Relaxed structures: Fd-3m MgAl2O4(110) on P-43m Cu3NbS4(110)

1 cell of MgAl2O4(110) on 1 of Cu3NbS4(110), with [1-10] along [001]; the film is strained by −4.4% and −4.4% in the plane and +3.1% along its normal. The learned potential PET-MAD placed the film on the substrate, for up to three pairs of terminations. DFT then relaxed up to 6 Å on each side of the interface, with the rest of the substrate held and the rest of the film rigid, and the same atoms of each slab alone.

The interface (28 Al, 15 Cu, 14 Mg, 5 Nb, 56 O and 20 S atoms), relaxed in r2SCAN+rVV10:
138
Lattice="5.4478 0 0 0 7.7043 0 0 0 53.76" pbc="T T F"
S 4.175 4.192 6.817
Cu 2.966 5.982 7.256
Nb 2.737 3.847 8.639
S 1.358 2.036 8.707
Cu 0.012 3.936 8.742
S 1.399 5.806 8.814
Cu 2.665 1.929 10.61
S 4.035 3.815 10.559
S 4.059 0.001 10.677
Cu 2.767 5.737 10.666
Cu 0 0 12.559
Nb 2.724 0 12.559
S 1.389 1.887 12.559
S 1.389 5.817 12.559
S 4.059 0 14.446
Cu 2.724 1.926 14.485
S 4.059 3.852 14.524
Cu 2.724 5.778 14.485
S 1.389 1.965 16.411
Cu 0 3.852 16.411
Nb 2.724 3.852 16.411
S 1.389 5.74 16.411
Cu 2.724 1.926 18.337
S 4.059 3.852 18.299
Cu 2.724 5.778 18.337
S 4.059 0 18.376
Cu 0 0 20.263
Nb 2.724 0 20.263
S 1.389 1.887 20.263
S 1.389 5.817 20.263
Cu 2.772 5.699 22.119
S 4.068 7.682 22.148
S 3.948 3.759 22.194
Cu 2.667 1.867 22.275
Cu 0.021 3.879 23.836
S 1.398 5.818 23.902
S 1.322 1.985 24.127
Nb 2.697 3.933 24.221
Cu 3.041 6.318 25.36
S 4.383 4.516 25.712
O 2.9 0.25 26.303
Al 1.998 1.81 26.503
O 1.738 3.682 26.543
O 0.708 1.39 27.608
Mg 4.403 0.617 27.655
Al 0.522 4.261 27.798
Mg 1.75 7.067 27.781
O 3.147 2.118 27.912
Al 3.092 3.945 27.91
O 0.222 5.978 27.856
O 3.069 5.711 28.053
O 4.589 3.969 28.95
O 1.682 3.722 29.096
Al 1.784 1.899 29.325
Al 4.438 5.876 29.274
O 4.471 7.697 29.507
O 1.816 0.096 29.554
Mg 4.517 3.056 30.719
Al 0.411 0.022 30.773
Al 3.148 0.036 30.808
O 0.55 1.897 30.758
O 2.996 1.94 30.789
Mg 1.765 4.752 30.77
O 3.291 5.836 30.807
O 0.252 5.856 30.759
O 1.778 0.112 32.072
O 4.503 7.652 32.071
Al 1.779 1.956 32.255
Al 4.502 5.808 32.255
O 1.778 3.8 32.439
O 4.502 3.964 32.438
Mg 4.5 0.904 33.724
O 0.561 2.015 33.726
O 2.995 2.017 33.725
Al 0.416 3.881 33.725
Al 3.14 3.882 33.725
O 0.272 5.745 33.724
O 3.286 5.748 33.724
Mg 1.778 6.859 33.725
O 1.779 3.8 35.011
O 4.502 3.964 35.012
Al 1.778 1.956 35.195
Al 4.503 5.808 35.195
O 1.778 0.112 35.378
O 4.502 7.652 35.379
Al 0.416 0.03 36.665
Al 3.14 0.028 36.665
O 0.562 1.896 36.664
O 2.996 1.893 36.664
Mg 4.502 3.007 36.665
Mg 1.777 4.756 36.664
O 0.271 5.869 36.665
O 3.285 5.867 36.666
O 1.778 0.112 37.952
O 4.503 7.652 37.951
Al 1.779 1.956 38.135
Al 4.502 5.808 38.135
O 1.778 3.8 38.319
O 4.502 3.964 38.318
Mg 4.5 0.904 39.604
O 0.561 2.015 39.605
O 2.995 2.017 39.605
Al 0.416 3.881 39.605
Al 3.14 3.882 39.605
O 0.272 5.745 39.604
O 3.286 5.748 39.604
Mg 1.778 6.859 39.605
O 1.779 3.8 40.891
O 4.502 3.964 40.892
Al 1.778 1.956 41.075
Al 4.503 5.808 41.075
O 1.778 0.112 41.258
O 4.502 7.652 41.258
O 0.553 1.893 42.516
O 3.026 1.906 42.466
Mg 1.769 4.824 42.496
O 3.305 5.865 42.531
Al 0.404 0.029 42.569
Al 3.146 0.007 42.555
Mg 4.524 3.049 42.578
O 0.252 5.886 42.562
Al 1.834 1.961 43.832
O 4.497 0.001 43.871
O 1.763 0.146 43.874
O 1.626 3.76 44.082
Al 4.527 5.863 44.098
O 4.504 3.959 44.285
O 2.995 2.164 45.227
Al 2.991 4.021 45.278
O 3.193 5.75 45.304
Al 0.452 3.954 45.48
O 0.273 5.732 45.515
Mg 4.216 0.742 45.69
Mg 1.77 6.868 45.713
O 0.274 2.046 45.857
Al 1.866 1.98 46.633
O 1.867 3.772 46.729
O 2.539 0.445 46.991

The strained slab of Fd-3m MgAl2O4(110) alone (28 Al, 14 Mg and 56 O atoms), relaxed in r2SCAN+rVV10:
98
Lattice="5.4478 0 0 0 7.7043 0 0 0 34.56" pbc="T T F"
O 1.005 0.444 6.933
O 1.678 3.764 7.203
Al 1.676 1.976 7.299
O 3.262 2.037 8.1
Mg 4.779 0.733 8.236
Mg 1.78 6.867 8.207
O 3.269 5.726 8.419
Al 3.093 3.951 8.454
Al 0.556 4.023 8.648
O 0.356 5.751 8.625
O 0.55 2.157 8.71
O 4.492 3.956 9.646
O 1.915 3.76 9.849
Al 4.468 5.861 9.833
O 1.782 0.141 10.064
Al 1.714 1.959 10.099
O 4.498 7.702 10.066
Al 0.401 0.004 11.384
Al 3.142 0.026 11.371
O 2.994 1.892 11.422
Mg 4.473 3.048 11.36
Mg 1.777 4.817 11.444
O 0.242 5.86 11.405
O 3.292 5.88 11.373
O 0.521 1.903 11.47
O 1.767 0.108 12.688
O 4.491 7.647 12.687
Al 1.768 1.951 12.871
Al 4.491 5.803 12.871
O 1.767 3.795 13.055
O 4.491 3.959 13.054
Mg 4.489 0.899 14.34
O 0.549 2.011 14.342
O 2.984 2.013 14.341
Al 0.405 3.876 14.341
Al 3.129 3.878 14.341
O 0.261 5.741 14.34
O 3.275 5.744 14.34
Mg 1.767 6.854 14.341
O 1.767 3.795 15.627
O 4.491 3.96 15.628
Al 1.767 1.951 15.811
Al 4.491 5.803 15.811
O 1.767 0.107 15.994
O 4.491 7.647 15.995
Al 0.405 0.026 17.281
Al 3.129 0.024 17.281
O 0.551 1.892 17.28
O 2.985 1.889 17.28
Mg 4.491 3.002 17.281
Mg 1.765 4.752 17.28
O 0.26 5.865 17.281
O 3.273 5.863 17.282
O 1.767 0.108 18.568
O 4.491 7.647 18.567
Al 1.768 1.951 18.751
Al 4.491 5.803 18.751
O 1.767 3.795 18.934
O 4.491 3.959 18.934
Mg 4.489 0.899 20.22
O 0.549 2.011 20.221
O 2.984 2.013 20.221
Al 0.405 3.876 20.221
Al 3.129 3.878 20.221
O 0.261 5.741 20.22
O 3.275 5.744 20.22
Mg 1.767 6.854 20.221
O 1.767 3.795 21.507
O 4.491 3.96 21.508
Al 1.767 1.951 21.691
Al 4.491 5.803 21.691
O 1.767 0.107 21.874
O 4.491 7.647 21.874
O 0.541 1.889 23.132
O 3.015 1.902 23.082
Mg 1.758 4.82 23.112
O 3.293 5.861 23.147
Al 0.392 0.024 23.185
Al 3.134 0.003 23.171
Mg 4.513 3.044 23.194
O 0.241 5.881 23.178
Al 1.823 1.956 24.448
O 1.752 0.141 24.49
O 4.486 7.7 24.487
O 1.615 3.756 24.698
Al 4.516 5.859 24.714
O 4.492 3.955 24.901
O 2.984 2.16 25.843
Al 2.98 4.017 25.894
O 3.182 5.746 25.92
Al 0.441 3.95 26.096
O 0.262 5.728 26.131
Mg 4.205 0.737 26.306
Mg 1.759 6.864 26.329
O 0.263 2.042 26.473
Al 1.854 1.976 27.25
O 1.856 3.768 27.345
O 2.528 0.441 27.607
